Relaxed surfaces of AgNb3F18 (R-3)

Miller indices refer to the conventional cell with roughly a = 8.7 Å, c = 28.2 Å. A slab's termination, or an adsorbate's site, needn't be the most stable one. Unless it was free, the lattice is the bulk crystal's, which may come from another functional.

A (0001) slab (4 Ag, 72 F and 12 Nb atoms, net moment 8 μB), relaxed in r2SCAN+rVV10:
88
Lattice="8.5774 0 0 -4.2887 7.4282 0 0 0 31.0382" pbc="T T F"
F 5.696 1.526 7.324
F 2.762 1.733 7.324
F 4.408 4.17 7.324
F -0.019 1.691 7.382
F -2.814 6.599 7.382
F 2.834 6.566 7.382
F -1.484 4.144 7.64
F 1.442 4.071 7.64
F 0.043 6.641 7.64
Nb 5.845 0.021 8.362
Nb 1.384 2.356 8.362
Nb 5.637 5.052 8.362
F 4.382 0.827 9.624
F 6.978 0.781 9.625
F 1.476 0.994 9.625
F 2.814 3.22 9.624
F 5.67 3.381 9.624
F 4.412 5.653 9.625
F 0.134 3.235 9.721
F -1.554 5.695 9.721
F 1.42 5.927 9.721
Ag 4.289 2.476 10.864
Ag 0 4.952 10.885
F 2.879 1.513 12.047
F 5.827 1.736 12.047
F 4.16 4.179 12.047
F -0.143 1.761 12.107
F -1.393 4.04 12.11
F 1.487 4.202 12.11
F 2.835 6.424 12.107
F -0.094 6.615 12.11
F -2.693 6.671 12.107
Nb -1.344 2.379 13.384
Nb 2.901 5.075 13.384
Nb -1.557 7.403 13.384
F 4.239 0.766 14.142
F 5.794 3.288 14.142
F 2.832 3.374 14.142
F 7.106 0.824 14.35
F 1.449 0.862 14.35
F 4.311 5.742 14.35
F -0.073 3.268 14.365
F 1.495 5.731 14.365
F -1.422 5.858 14.365
F 0.073 1.685 16.674
F -1.449 4.09 16.688
F 1.471 4.129 16.688
F -2.866 6.523 16.674
F -0.022 6.638 16.688
F 2.793 6.649 16.674
F 5.745 1.578 16.896
F 2.783 1.664 16.896
F 4.338 4.186 16.896
Nb 1.344 2.573 17.654
Nb -2.732 4.977 17.654
Nb 1.388 7.306 17.654
F 7.09 0.75 18.929
F 1.393 0.913 18.929
F 0.143 3.192 18.931
F -1.596 5.709 18.931
F 4.382 5.765 18.929
F 1.453 5.956 18.931
F 4.417 0.774 18.992
F 2.75 3.216 18.992
F 5.699 3.439 18.992
Ag 0 0 20.153
Ag 4.289 2.476 20.175
F -0.134 1.717 21.317
F 2.869 6.454 21.317
F -2.735 6.686 21.317
F 2.907 1.571 21.414
F 5.764 1.732 21.414
F -1.476 3.958 21.413
F 4.196 4.125 21.414
F 1.599 4.171 21.413
F -0.123 6.727 21.413
Nb -1.384 2.596 22.676
Nb 2.732 4.931 22.676
Nb -1.348 7.329 22.676
F 1.484 0.808 23.398
F 7.136 0.881 23.398
F 4.246 5.739 23.398
F 4.169 0.783 23.714
F 5.815 3.219 23.714
F 0.019 3.261 23.656
F 2.882 3.426 23.714
F -1.474 5.781 23.656
F 1.455 5.814 23.656

A (0001) slab (4 Ag, 72 F and 12 Nb atoms, net moment 8 μB), relaxed in r2SCAN+rVV10:
88
Lattice="8.5774 0 0 -4.2887 7.4282 0 0 0 33.3186" pbc="T T F"
F 1.422 4.046 8.435
F -1.496 4.174 8.435
F 0.074 6.637 8.435
F -0.206 1.766 8.64
F 2.863 6.367 8.64
F -2.657 6.724 8.64
F 2.934 1.533 8.699
F 5.782 1.774 8.699
F 4.15 4.121 8.699
Ag 0 0 9.707
Nb -1.639 2.852 9.692
Nb 2.638 4.583 9.692
Nb -0.999 7.421 9.692
F -0.124 3.308 10.688
F 1.486 5.667 10.688
F -1.362 5.882 10.688
F 1.645 0.712 10.751
F 7.139 1.069 10.751
F 4.083 5.648 10.751
F 4.393 0.779 10.919
F 2.767 3.234 10.919
F 5.706 3.415 10.919
F 5.723 1.587 13.188
F 0.003 1.67 13.161
F 2.801 1.679 13.188
F 4.342 4.163 13.188
F -2.844 6.591 13.161
F 2.841 6.596 13.161
F 1.456 4.047 13.401
F -1.511 4.144 13.401
F 0.056 6.665 13.401
Nb 5.85 0.034 14.154
Nb 1.393 2.345 14.154
Nb 5.623 5.049 14.154
F 6.991 0.749 15.436
F 4.387 0.816 15.431
F 1.442 0.999 15.436
F 2.802 3.221 15.431
F 5.677 3.391 15.431
F 4.433 5.68 15.436
F 0.126 3.244 15.485
F -1.542 5.698 15.485
F 1.417 5.915 15.485
Ag 4.289 2.476 16.658
Ag 0 4.952 16.66
F 2.872 1.513 17.833
F 5.831 1.731 17.833
F 4.163 4.184 17.833
F -0.145 1.748 17.882
F -1.388 4.037 17.887
F 1.487 4.208 17.887
F 2.847 6.429 17.882
F -0.099 6.612 17.887
F -2.702 6.679 17.882
Nb -1.334 2.379 19.164
Nb 2.896 5.083 19.164
Nb -1.561 7.394 19.164
F 4.233 0.763 19.918
F 5.8 3.285 19.918
F 2.833 3.381 19.918
F -0.053 3.266 20.131
F 1.487 5.749 20.131
F -1.434 5.842 20.131
F 1.447 0.832 20.158
F 7.133 0.837 20.158
F 4.286 5.759 20.158
F -1.417 4.013 22.4
F 1.522 4.194 22.4
F -0.105 6.649 22.4
F 5.651 1.547 22.631
F 0.206 1.78 22.567
F 2.803 1.761 22.631
F 4.412 4.121 22.631
F -2.85 6.36 22.567
F 2.644 6.717 22.567
Ag 0 0 23.612
Nb 5.288 0.007 23.627
Nb 1.651 2.846 23.627
Nb 5.928 4.576 23.627
F 0.139 3.308 24.619
F -1.494 5.654 24.619
F 1.355 5.895 24.619
F 6.946 0.705 24.679
F 1.426 1.061 24.679
F 4.494 5.663 24.679
F 4.215 0.791 24.883
F 5.785 3.254 24.883
F 2.867 3.383 24.883

A (10-17) slab (6 Ag, 108 F and 18 Nb atoms, net moment 8 μB), relaxed in r2SCAN+rVV10 with the first 76 atoms held:
132
Lattice="8.5774 0 0 -4.2887 19.6615 0 0 0 29.8491" pbc="T T F"
F 5.712 10.081 11.997
Ag 0 17.473 12.014
Nb 7.189 3.259 12.072
F 4.217 5.315 12.061
F 7.121 5.116 12.203
F 1.507 5.193 12.245
F 1.602 1.247 12.449
F 4.199 1.301 12.465
F 7.12 1.468 12.567
F 1.395 16.093 12.664
F -1.485 16.23 12.737
F 4.418 16.241 12.669
F 4.339 12.245 12.907
Nb 1.344 14.027 12.998
F -1.446 12.235 13.13
F 1.47 12.199 13.111
F 5.735 7.427 13.212
F 2.819 7.462 13.231
Nb 2.945 5.635 13.344
F -0.051 7.417 13.436
F 5.773 3.431 13.605
F -0.129 3.42 13.673
F 2.894 3.568 13.679
F -2.831 18.194 13.775
F 0.09 18.36 13.878
F 2.687 18.415 13.894
F -2.832 14.546 14.139
F 2.782 14.469 14.098
Ag 4.289 2.189 14.329
F -1.423 9.58 14.345
F 0.072 14.347 14.282
Nb -2.9 16.403 14.27
F 1.495 9.69 14.404
F 4.312 9.671 14.414
Nb -1.556 7.755 14.48
F 1.537 5.57 14.824
F 4.144 5.57 14.764
F 5.697 0.782 14.919
F 7.169 5.767 14.93
F 2.752 0.978 15.025
F 0.145 0.979 15.085
F -1.495 16.52 15.445
F 4.266 16.539 15.435
Nb 1.556 18.455 15.369
Ag 0 4.359 15.52
F 1.423 16.63 15.504
Nb 2.9 9.807 15.579
F -0.072 11.863 15.568
F 2.832 11.664 15.71
F 5.796 11.741 15.751
F -0.09 7.85 15.971
F 5.891 7.795 15.955
F 2.831 8.016 16.074
F 1.395 2.98 16.171
F 4.418 3.128 16.176
F 7.093 3.117 16.244
F 0.051 18.793 16.414
Nb 1.344 0.914 16.505
F -2.819 18.748 16.618
F 2.842 18.783 16.637
F -1.47 14.01 16.738
F 1.446 13.975 16.719
Nb -1.344 12.183 16.851
F 4.238 13.965 16.942
F 1.485 9.979 17.112
F 4.16 9.969 17.18
F -1.395 10.116 17.185
F 5.746 5.081 17.282
F 0.09 5.247 17.384
F 2.687 5.302 17.401
F 2.782 1.355 17.605
F 5.745 1.433 17.646
F 0.072 1.233 17.788
Nb 5.677 3.29 17.777
Ag 0 8.737 17.836
F 2.865 16.129 17.852
F -2.547 16.004 7.195
F 0.2 16.025 7.417
F 4.157 18.301 8.368
Nb -1.263 16.176 8.501
F -1.503 18.017 8.63
F 1.522 18.056 8.723
F -1.413 14.415 9.047
F 7.15 0.752 9.606
F 1.462 0.827 9.699
Nb 2.98 18.597 9.747
F -2.914 16.312 9.878
F 4.247 0.777 9.958
F 2.981 16.38 9.961
F -0.182 16.449 10.184
F 4.643 12.094 10.337
F -1.376 11.966 10.55
F 2.879 2.992 10.743
Ag 4.311 15.159 10.699
F 0.011 3.106 10.89
F 5.816 3.141 10.859
Nb 2.737 1.179 10.978
F 4.237 18.43 11.087
F 1.641 18.535 11.247
F 2.841 14.084 11.448
F -1.428 18.852 11.421
F -2.854 14.088 11.46
F 0.271 14.108 11.486
Nb 5.819 11.892 11.806
Nb 2.759 14.318 18.043
F 1.428 7.358 18.428
F -0.271 12.102 18.363
F 2.854 12.122 18.39
F 5.737 12.126 18.401
F -1.641 7.675 18.602
F 4.34 7.78 18.762
Nb 1.552 5.369 18.871
F 4.278 3.442 18.959
F 7.05 3.407 18.99
F 1.409 3.556 19.106
Ag 4.266 11.051 19.15
F 1.376 14.244 19.299
F 3.934 14.116 19.512
F 0.182 9.761 19.665
F 0.041 5.772 19.891
F 5.597 9.83 19.888
F 2.914 9.898 19.972
F 2.826 5.722 20.15
Nb 5.597 7.613 20.103
F 5.716 5.797 20.243
F 1.413 11.795 20.802
F -1.522 8.154 21.126
F 1.503 8.193 21.219
Nb 1.263 10.034 21.348
F 4.42 7.909 21.481
F -0.2 10.185 22.432
F 2.547 10.206 22.654

A (01-12) slab (4 Ag, 72 F and 12 Nb atoms, net moment 4 μB), relaxed in r2SCAN+rVV10 with the first 34 atoms held:
88
Lattice="8.5774 0 0 0 10.5206 0 0 0 29.7043" pbc="T T F"
F 1.423 4.686 11.824
F 2.894 10.019 11.867
Ag 0 8.178 12.661
F 7.121 0.976 13.413
F 5.746 6.417 13.386
F 1.507 0.935 13.49
F 4.217 1.119 13.612
Nb 1.556 4.824 13.649
F 0.09 6.315 13.552
F 2.687 6.3 13.607
F 5.758 3.576 13.944
F 1.537 8.876 13.871
F 4.144 8.937 13.871
Nb 2.945 10.356 13.933
F 2.842 3.557 13.979
F 0.051 3.78 13.989
F 7.169 8.771 14.068
F 1.408 5.277 15.636
F 8.527 10.268 15.716
F 5.735 10.491 15.725
Nb 5.633 3.692 15.771
F 4.433 5.111 15.834
F 7.041 5.172 15.834
F 2.819 10.472 15.76
F 4.361 2.409 16.093
F 5.891 7.748 16.098
Nb 7.021 9.224 16.055
F 7.07 2.593 16.215
F 8.488 7.733 16.152
F 1.457 2.552 16.292
F 2.831 7.631 16.319
Ag 0 5.87 17.043
F 5.683 4.029 17.837
F 7.154 9.362 17.88
F 1.778 7.016 7.434
F 3.088 1.514 7.532
F 1.659 3.485 8.984
F 4.49 3.02 9.119
Nb 1.489 7.157 9.236
F 3.118 8.54 9.224
F 0.469 8.699 9.188
Nb 2.854 2.121 9.282
F 0.105 5.969 9.361
F 4.434 0.407 9.498
F 1.706 0.67 9.56
F 7.203 0.57 9.789
F 2.867 6.032 9.777
F 5.679 6.206 9.764
Ag 4.471 9.286 10.453
F 3.059 2.227 11.136
F 1.397 7.501 11.267
F 0.075 2.313 11.403
F 5.863 2.265 11.405
F 7.115 7.443 11.405
F 4.47 7.622 11.48
Nb 7.28 1.121 11.561
F 7.106 4.733 11.616
Nb 5.71 5.912 11.6
F 4.283 4.779 11.728
F 5.823 10.029 11.678
F 8.477 10.014 11.729
F 0.1 4.034 17.975
F 2.754 4.019 18.026
F 4.294 9.269 17.977
Nb 1.297 2.406 18.144
Nb 2.867 8.136 18.104
F 1.471 9.315 18.088
F 4.108 6.426 18.224
F 8.502 1.214 18.301
F 2.715 1.262 18.299
F 1.463 6.605 18.3
F 7.18 6.547 18.437
F 5.519 1.3 18.568
Ag 4.107 4.762 19.251
F 1.375 2.957 19.915
F 2.899 7.842 19.94
F 5.711 8.016 19.928
F 6.871 2.857 20.145
F 4.144 3.121 20.206
F 8.472 8.079 20.343
Nb 5.724 1.407 20.422
F 8.109 5.349 20.516
F 5.459 5.508 20.48
Nb 7.089 6.891 20.468
F 4.088 0.507 20.585
F 6.918 0.042 20.72
F 5.489 2.013 22.173
F 6.8 7.032 22.271

A (11-26) slab (8 Ag, 144 F and 24 Nb atoms, net moment 8 μB), relaxed in r2SCAN+rVV10 with the first 78 atoms held:
176
Lattice="13.574 0 0 -5.42 13.8325 0 0 0 28.9733" pbc="T T F"
F 3.791 2.451 11.763
F -2.85 8.699 11.943
F -0.942 4.098 12.134
F -4.484 13.35 12.076
F 2.152 13.266 12.138
F 5.771 4.087 12.211
Nb 3.735 4.254 12.23
Nb 2.036 8.672 12.197
F 3.894 8.742 12.186
Nb 0.069 13.297 12.353
F 1.936 4.256 12.596
F -1.725 13.546 12.644
F 8.67 4.374 12.727
F 0.276 8.958 12.736
F 6.859 9.089 12.673
F 5.002 13.63 12.673
Ag 7.283 2.854 12.92
Ag 3.652 12.069 12.903
F 10.66 5.964 13.087
F 2.265 10.549 13.096
F 5.934 1.292 13.15
F 12.661 1.376 13.179
F 4.077 5.833 13.15
F 9 10.666 13.227
Nb 10.867 1.626 13.471
F 7.042 6.181 13.637
Nb 8.9 6.251 13.626
Nb 7.201 10.668 13.594
F 5.165 10.835 13.613
F 1.845 1.573 13.747
F 8.784 1.656 13.685
F -1.696 10.824 13.69
F 0.212 6.223 13.88
F 4.028 3.429 14.132
F 2.293 8.084 14.137
F 7.145 12.471 14.06
F 0.499 12.678 14.053
F 10.889 3.295 14.234
F 9.069 7.99 14.187
F 0.047 3.649 14.74
F 6.908 3.516 14.842
F 3.222 12.693 14.836
F -3.553 12.787 14.786
F 5.017 8.099 14.92
F -1.629 8.306 14.913
F 10.724 0.721 15.093
F 9.09 5.372 15.226
Nb 2.036 0.694 15.347
F 3.894 0.764 15.336
F 2.152 5.288 15.288
F 7.212 9.953 15.284
F 0.351 9.942 15.361
Nb -1.685 10.109 15.379
Nb 0.069 5.318 15.503
F -3.484 10.111 15.746
F 6.859 1.111 15.823
F -1.725 5.568 15.794
F 5.002 5.652 15.823
F 0.276 0.98 15.886
F 3.25 10.228 15.877
Ag 3.652 4.091 16.053
Ag 1.863 8.708 16.07
F 2.265 2.571 16.246
F 5.24 11.819 16.237
F 0.514 7.147 16.3
F 7.241 7.231 16.329
F -1.343 11.687 16.3
F 9 2.688 16.377
Nb 5.447 7.48 16.62
Nb 7.201 2.69 16.744
F 11.878 2.846 16.839
F 5.165 2.857 16.762
F 3.364 7.511 16.835
F 1.622 12.035 16.787
Nb 3.48 12.105 16.776
F 9.999 7.427 16.897
F 8.366 12.078 17.03
F 7.145 4.493 17.21
F 3.976 12.642 7.318
F 7.468 3.451 7.38
F 6.156 8.398 7.587
F 5.669 5.757 8.135
F 7.4 0.902 8.448
F 0.416 0.773 8.65
F -3.207 9.878 8.566
F 3.994 10.234 8.625
F -1.492 5.433 8.744
F 7.912 7.153 8.852
Nb 7.607 2.628 9.023
F 9.449 2.781 9.011
F 5.989 11.803 8.955
Nb 5.74 7.333 9.055
Nb 3.86 12.046 9.051
F 3.948 7.597 9.243
F 2.044 12.099 9.233
F 5.88 3.142 9.483
F 8.649 12.079 9.534
F 10.504 7.529 9.584
Ag 9.245 6.027 9.733
Ag 7.398 10.673 9.738
F 12.285 3.054 9.76
F 7.878 4.642 9.797
F 4.289 13.676 9.819
F -0.876 9.184 9.93
F 0.953 4.743 9.98
F 6.178 9.154 9.984
F -3.004 13.707 9.974
Nb -2.637 9.48 10.296
Nb -0.837 4.758 10.382
Nb 0.7 0.442 10.47
F 3.782 4.968 10.533
F 8.801 9.54 10.511
F 12.444 0.132 10.613
F 10.483 4.879 10.63
F 1.865 9.515 10.572
F 5.664 0.389 10.738
F 6.142 6.687 10.726
F -2.548 11.194 10.887
F 1.006 2.16 11.037
F 7.77 2.204 10.969
F -0.931 6.513 11.042
F 4.046 11.375 10.961
F 0.067 11.647 11.534
F 1.901 6.94 11.598
F 10.399 2.211 11.767
F 8.643 6.875 11.787
F 6.843 11.45 11.809
F 2.293 0.07 17.187
F 0.537 4.734 17.206
F -1.327 9.327 17.164
F 9.035 0.004 17.376
F 5.449 9.13 17.44
F 11.867 0.431 17.931
F 9.93 4.784 17.937
F 3.165 4.74 18.005
F 1.47 9.402 18.012
F 8.064 9.582 18.086
F 4.794 0.257 18.248
F 5.272 6.555 18.236
F 0.453 2.065 18.343
F 7.154 1.976 18.44
F -1.508 6.812 18.36
F 3.651 11.262 18.401
Nb 10.236 6.502 18.503
F -3.285 11.237 18.462
Nb 11.772 2.186 18.592
Nb 8.153 11.297 18.677
F 9.982 2.201 18.993
F 8.52 7.07 18.999
F -0.662 11.623 18.99
F 6.392 11.593 19.043
Ag 1.691 0.918 19.24
F 3.058 2.303 19.176
F -1.349 3.89 19.214
F 1.226 7.1 19.154
Ag -1.882 10.104 19.235
F -3.133 8.697 19.44
F -4.988 13.248 19.39
F 5.056 3.803 19.49
F 3.472 8.678 19.741
F 1.567 13.179 19.73
Nb 1.656 8.731 19.923
Nb -0.224 13.444 19.919
F 1.487 4.164 19.963
Nb 3.329 4.317 19.95
F -0.474 8.974 20.018
F -2.396 13.623 20.121
F 12.428 1.512 20.23
F 10.519 6.171 20.323
F 1.522 10.543 20.348
F 8.723 10.899 20.407
F 3.536 6.043 20.525
F 5.266 1.187 20.838
F -0.641 12.379 21.386
F 3.467 3.493 21.593
F 1.54 8.135 21.655

A (01-15) slab (6 Ag, 108 F and 18 Nb atoms, net moment 8 μB), relaxed in r2SCAN+rVV10 with the first 88 atoms held:
132
Lattice="8.5774 0 0 4.2887 15.4736 0 0 0 32.7147" pbc="T T F"
F 10.047 13.965 11.846
F 7.131 13.933 11.87
F 4.339 14.132 11.973
Nb 5.845 15.221 12.108
F 5.746 1.302 12.544
Ag 8.577 3.204 12.634
F 5.773 5.332 12.601
F 8.448 5.275 12.562
F 2.687 1.102 12.694
F 8.667 1.14 12.651
F 2.894 5.208 12.694
Nb 7.189 6.795 13.091
F 8.649 11.998 13.298
F 2.865 8.009 13.407
F 5.784 7.91 13.481
F 8.6 7.909 13.46
F 5.745 12.043 13.539
F 11.359 12.113 13.487
Nb 9.922 13.297 13.55
F 1.537 3.324 14.025
F 4.144 3.379 14.05
F 5.697 14.789 14.1
F 7.169 3.145 14.159
F 8.722 14.556 14.208
F 11.329 14.611 14.234
Nb 2.945 4.638 14.708
F 7.121 5.892 14.72
F 10.084 5.822 14.772
F 4.266 10.026 14.799
F 7.082 10.025 14.777
F 10.001 9.926 14.852
F 4.217 5.937 14.96
Nb 5.677 11.14 15.167
F 8.488 1.322 15.607
F 5.891 1.359 15.565
F 9.972 12.727 15.565
Ag 4.289 14.731 15.625
F 2.831 1.159 15.715
F 7.093 12.603 15.658
F 4.418 12.66 15.697
Nb 7.021 2.714 16.151
F 8.527 3.803 16.285
F 2.842 7.99 16.326
F 5.758 8.022 16.302
F 2.819 3.97 16.413
F 5.735 4.002 16.389
F 8.628 8.188 16.429
Nb 10.134 9.277 16.564
F 5.746 10.833 17
F 8.448 14.806 17.018
F 8.667 10.67 17.107
Ag 8.577 12.734 17.09
F 11.471 14.738 17.15
F 5.773 14.862 17.057
F 11.264 10.632 17.15
Nb 2.9 0.852 17.547
F 4.361 6.055 17.754
F 1.495 1.966 17.937
F 4.312 1.965 17.916
F 7.154 2.066 17.863
F 7.07 6.17 17.943
F 10.034 6.1 17.995
Nb 5.633 7.353 18.006
F 4.144 12.909 18.506
F 10.114 12.854 18.481
F 9.985 8.846 18.556
F 7.169 12.676 18.615
F 4.433 8.612 18.664
F 7.041 8.667 18.69
F 2.793 4.082 19.233
Nb 11.522 14.169 19.164
F 7.121 15.422 19.176
F 10.084 15.352 19.228
F 5.712 3.982 19.308
F 8.554 4.083 19.255
F 12.794 15.467 19.416
Nb 9.966 5.197 19.623
F 5.683 6.784 20.021
F 5.891 10.89 20.021
F 2.804 6.659 20.114
Ag 8.577 8.788 20.081
F 8.488 10.852 20.063
F 8.706 6.716 20.153
F 11.409 10.689 20.171
Nb 7.021 12.245 20.607
F 8.527 13.334 20.741
F 5.735 13.532 20.845
F 11.397 13.5 20.869
F 1.755 4.43 7.405
F 8.693 2.633 8.677
F 2.845 2.511 9.084
Nb 1.483 3.779 9.097
F 5.679 2.633 9.155
F 3.105 5.021 9.653
F 9.009 5.169 9.717
F 2.917 8.906 9.812
F 7.077 0.512 10.213
F 4.284 0.534 10.34
F 1.416 0.364 10.382
Nb 5.713 1.617 10.715
F 4.352 7.054 11.032
F 1.391 3.2 11.071
Ag 4.443 5.169 11.122
F 7.111 3.073 11.179
F 7.113 7.037 11.247
F 10.23 7.175 11.237
F 4.472 3.224 11.305
Nb 2.7 8.662 11.657
F 4.346 9.52 11.867
F 10.052 9.999 11.92
F 7.103 1.993 20.795
F 4.232 2.472 20.848
Nb 5.878 3.329 21.058
F 4.105 8.767 21.409
F 6.925 4.817 21.478
F 1.464 4.954 21.468
F 10.044 8.918 21.536
Ag 4.135 6.823 21.593
F 7.187 8.792 21.644
F 4.225 4.937 21.683
Nb 11.441 10.375 21.999
F 7.161 11.628 22.333
F 4.293 11.458 22.375
F 10.078 11.479 22.501
F 5.66 3.086 22.903
F 8.145 6.822 22.998
F 5.472 6.97 23.061
Nb 7.094 8.212 23.617
F 2.898 9.359 23.56
F 5.733 9.48 23.63
F 8.461 9.358 24.038
F 6.822 7.562 25.31

A (10-14) slab (6 Ag, 108 F and 18 Nb atoms, net moment 8 μB), relaxed in r2SCAN+rVV10 with the first 82 atoms held:
132
Lattice="8.5774 0 0 0 13.574 0 0 0 32.7896" pbc="T T F"
F 2.842 6.41 11.897
F 5.758 6.381 11.869
Nb 2.732 1.733 12.043
F 2.881 13.271 11.964
Nb 5.633 8.175 12.232
Ag 4.289 11.759 12.171
F 2.865 3.532 12.384
F 5.683 10.258 12.443
F 0.023 3.601 12.474
F 5.784 3.622 12.47
F 0.129 10.4 12.487
F 2.804 10.372 12.549
F 7.07 8.318 13.409
F 1.602 1.391 13.479
F 4.199 1.44 13.509
F 1.457 8.382 13.468
Nb 7.189 3.432 13.635
F 4.361 8.153 13.555
F 7.12 1.574 13.65
Nb 1.388 10.142 14.075
F 1.457 12 14.06
F 7.121 5.192 14.242
F 4.217 5.421 14.155
F 4.378 12.134 14.201
F 6.975 12.183 14.231
F 1.507 5.256 14.301
F 5.773 3.202 15.161
F 8.448 3.174 15.223
F 2.793 9.952 15.24
F 8.554 9.973 15.236
F 2.894 3.316 15.267
F 5.712 10.042 15.326
Ag 4.289 1.815 15.539
Nb 2.945 5.399 15.478
F 5.697 0.303 15.746
Nb 5.845 11.841 15.667
F 2.819 7.193 15.841
F 5.735 7.164 15.813
F 2.752 0.466 15.899
F 0.145 0.451 15.957
F 8.527 7.097 16.027
F 4.144 4.969 16.832
F 4.339 11.897 16.763
F 1.537 4.954 16.891
F 1.47 11.801 16.949
F 7.169 5.117 17.044
F 7.131 11.83 16.976
Nb 7.021 7.153 17.122
Nb 1.344 0.021 17.311
Ag 0 3.605 17.251
F 1.395 2.104 17.523
F 1.495 9.043 17.549
F 7.154 8.952 17.464
F 4.418 2.246 17.566
F 7.093 2.218 17.629
F 4.312 9.021 17.554
F 2.782 0.164 18.488
F 5.745 0.228 18.548
F 0.072 -0.001 18.634
F 5.891 6.811 18.559
F 8.488 6.86 18.588
F 2.831 6.994 18.73
Nb 2.9 8.852 18.714
F 5.746 3.846 19.139
Nb 5.677 1.988 19.155
F 8.506 10.841 19.235
F 0.09 3.98 19.281
F 2.687 4.029 19.31
F 2.832 10.612 19.321
F 5.796 10.676 19.381
F 1.485 8.622 20.24
F 4.266 1.819 20.315
F 7.082 1.798 20.32
F 4.16 8.594 20.303
F 7.183 8.736 20.347
F 1.423 1.888 20.405
Ag 0 7.236 20.618
Nb 7.233 10.819 20.558
Nb 1.556 3.687 20.747
F 1.408 5.723 20.825
F 1.446 12.584 20.893
F 7.108 12.613 20.92
F 1.706 11.611 7.167
F 4.456 11.611 7.349
F 2.897 9.593 8.494
Nb 3.01 11.44 8.452
F 8.457 13.489 8.896
F 2.772 13.174 9.083
F 0.276 6.792 9.216
F 5.826 13.166 9.166
F 2.889 6.855 9.336
F 1.374 11.171 9.826
F 7.271 11.229 9.955
F 4.105 11.246 10.138
F 1.572 4.515 10.172
Ag 0.016 9.843 10.312
Nb 7.277 13.439 10.301
Nb 1.55 6.319 10.52
F 7.152 1.657 10.622
F 1.45 1.703 10.727
F 1.404 8.572 10.692
F 4.563 8.643 10.792
F 7.137 8.59 10.759
F 4.236 1.638 10.942
F 8.526 12.932 11.559
F 5.923 12.995 11.723
F 0.187 6.417 11.798
F 4.102 12.577 20.991
F 6.943 5.999 21.067
F 4.34 6.062 21.231
F 0.053 3.782 21.848
F 5.729 10.404 22.031
F 8.303 10.351 21.997
F 2.839 3.717 22.062
F 2.885 10.422 22.098
F 5.714 3.763 22.167
Nb 2.738 12.675 22.27
Nb 5.59 5.555 22.488
Ag 4.272 9.151 22.478
F 2.717 0.905 22.618
F 0.184 7.749 22.652
F 5.596 7.765 22.834
F 2.915 7.823 22.964
F 1.4 12.139 23.453
F 7.041 5.828 23.624
F 4.013 12.202 23.574
F 1.517 5.82 23.707
F 4.409 5.505 23.894
Nb 1.279 7.554 24.337
F 1.391 9.401 24.296
F 8.41 7.383 25.441
F 2.583 7.383 25.623

A (11-23) slab (6 Ag, 108 F and 18 Nb atoms, net moment 4 μB), relaxed in r2SCAN+rVV10 with the first 50 atoms held:
132
Lattice="10.5206 0 0 3.4966 14.4392 0 0 0 26.6197" pbc="T T F"
F 1.747 5.432 11.303
F 9.914 7.01 11.342
F 2.995 10.241 11.283
F 0.607 0.633 11.385
F 8.774 2.211 11.423
F 11.022 11.841 11.443
F 7.072 6.746 11.833
F 8.183 11.571 11.912
F 6.048 1.87 11.985
F 3.244 3.475 12.156
F 4.615 8.27 12.237
F 5.766 13.003 12.185
F 12.433 8.217 12.501
F 13.521 13.001 12.523
F 11.229 3.311 12.563
F 8.668 4.745 12.935
F 9.796 9.636 12.927
Nb 4.601 14.198 12.949
F 10.949 14.345 12.872
Nb 2.2 4.662 13.141
Nb 3.332 9.258 13.101
F 8.241 14.221 13.139
F 7.053 9.328 13.188
Ag 9.366 2.827 13.315
F 6.089 4.546 13.261
Ag 11.675 12.459 13.304
F 3.467 5.958 13.431
F 4.431 10.74 13.358
F 2.279 1.065 13.481
Nb 7.188 6.028 13.519
Nb 8.32 10.624 13.478
F 10.092 0.941 13.747
Nb 5.92 1.088 13.671
F 11.245 5.65 13.693
F 12.373 10.54 13.684
F 7.521 2.285 14.096
F 8.608 7.069 14.119
F 9.812 11.975 14.057
F 4.755 2.283 14.435
F 5.905 7.016 14.383
F 7.277 11.811 14.464
F 4.472 13.416 14.635
F 2.338 3.715 14.708
F 3.448 8.54 14.786
F 6.417 0.214 15.235
F 10.019 3.444 15.176
F 12.268 13.075 15.197
F 7.526 5.045 15.337
F 11.127 8.276 15.278
F 8.774 9.854 15.316
F 2.541 2.678 7.44
F 3.723 7.27 7.365
F 4.932 12.105 7.364
F 10.378 13.235 7.888
F 4.489 0.592 7.99
F 8.059 3.705 7.979
F 5.539 5.283 8.026
F 9.785 8.54 8.11
F 6.436 10.148 8.08
F 2.763 5.211 8.525
F 3.843 9.971 8.467
F 1.782 0.446 8.568
Nb 3.218 1.613 8.835
F 10.872 6.436 8.88
Nb 4.435 6.457 8.882
F 12.006 11.278 8.859
F 9.727 1.917 8.999
Nb 5.56 11.52 9.02
F 8.203 6.54 9.148
F 6.962 1.519 9.293
F 4.392 3.028 9.26
Ag 11.554 4.662 9.304
F 5.671 7.737 9.273
Ag 12.735 9.5 9.31
F 6.96 12.677 9.314
F 9.527 11.139 9.446
Nb 8.217 2.817 9.58
Nb 10.562 12.677 9.621
F 2.938 7.706 9.736
F 1.678 2.938 9.821
Nb 9.381 7.795 9.765
F 4.097 12.353 9.813
F 9.775 4.267 10.013
F 12.08 13.678 9.981
F 11.086 8.944 10.203
F 8.206 9.01 10.424
F 9.327 13.753 10.422
F 7.285 4.14 10.493
F 5.682 10.413 10.519
F 3.285 1.063 10.615
F 4.351 5.719 10.567
F 7.236 14.223 16.005
F 4.838 4.873 16.101
F 6.17 9.567 16.053
F 3.235 11.146 16.126
F 1.193 1.533 16.198
F 2.314 6.276 16.196
F 9.956 6.342 16.417
F 8.961 1.608 16.638
F 11.266 11.019 16.606
F 6.424 2.933 16.807
F 8.843 12.348 16.798
Nb 11.66 7.491 16.855
F 7.582 7.58 16.884
Nb 10.479 2.608 16.999
Nb 12.824 12.468 17.039
F 11.515 4.146 17.173
F 3.561 2.608 17.306
Ag 8.306 5.786 17.31
F 4.85 7.548 17.347
Ag 9.487 10.624 17.316
F 3.559 13.767 17.327
F 6.129 12.258 17.36
F 2.317 8.746 17.472
Nb 4.96 3.766 17.6
F 11.314 13.369 17.62
Nb 6.086 8.828 17.738
F 10.169 8.85 17.74
F 9.035 4.008 17.761
Nb 7.302 13.672 17.785
F 5.242 0.4 18.052
F 7.758 10.075 18.094
F 6.678 5.315 18.153
F 4.085 5.137 18.54
F 11.257 6.745 18.509
F 2.536 0.255 18.63
F 4.982 10.003 18.594
F 12.982 11.58 18.641
F 10.663 2.051 18.732
F 7.98 12.608 19.179
F 5.589 3.181 19.256
F 6.798 8.016 19.255
